Relaxed surfaces of Ge3Se2I2 (R-3m)

Miller indices refer to the conventional cell with roughly a = 4.1 Å, c = 40.6 Å. A slab's termination, or an adsorbate's site, needn't be the most stable one. Unless it was free, the lattice is the bulk crystal's, which may come from another functional.

A (0001) slab (3 Ge, 2 I and 2 Se atoms), relaxed in r2SCAN+rVV10 with the first 3 atoms held:
7
Lattice="4.0568 0 0 -2.0284 3.5133 0 0 0 24.2408" pbc="T T F"
Se 2.028 1.171 10.536
Ge 0 0 12.12
Se 0 2.342 13.705
I 0 0 7.121
Ge 0 2.342 8.95
Ge 2.028 1.171 15.29
I 0 0 17.12

A (1 0 -1 10) slab (12 Ge, 8 I and 8 Se atoms), relaxed in r2SCAN+rVV10 with the first 14 atoms held:
28
Lattice="4.0568 0 0 0 17.7782 0 0 0 23.4848" pbc="T T F"
I 2.028 6.061 9.783
Ge 0 3.905 10.115
Se 2.028 1.964 10.258
Ge 0 0 10.421
Se 2.028 15.815 10.583
Ge 0 13.874 10.726
I 2.028 11.717 11.058
I 0 8.376 12.427
Ge 2.028 6.219 12.759
Se 0 4.278 12.901
Ge 2.028 2.314 13.064
Se 0 0.351 13.227
Ge 2.028 16.188 13.37
I 0 14.031 13.701
I 0 3.774 7.223
Ge 2.028 1.502 7.695
Se 0 17.49 7.828
Ge 2.028 15.38 8.021
Se 0 13.597 8.083
I 0 9.443 8.326
Ge 2.028 11.473 8.292
Ge 0 8.619 15.193
I 2.028 10.649 15.159
Se 2.028 6.495 15.402
Ge 0 4.713 15.464
Se 2.028 2.603 15.657
Ge 0 0.813 15.789
I 2.028 16.318 16.262
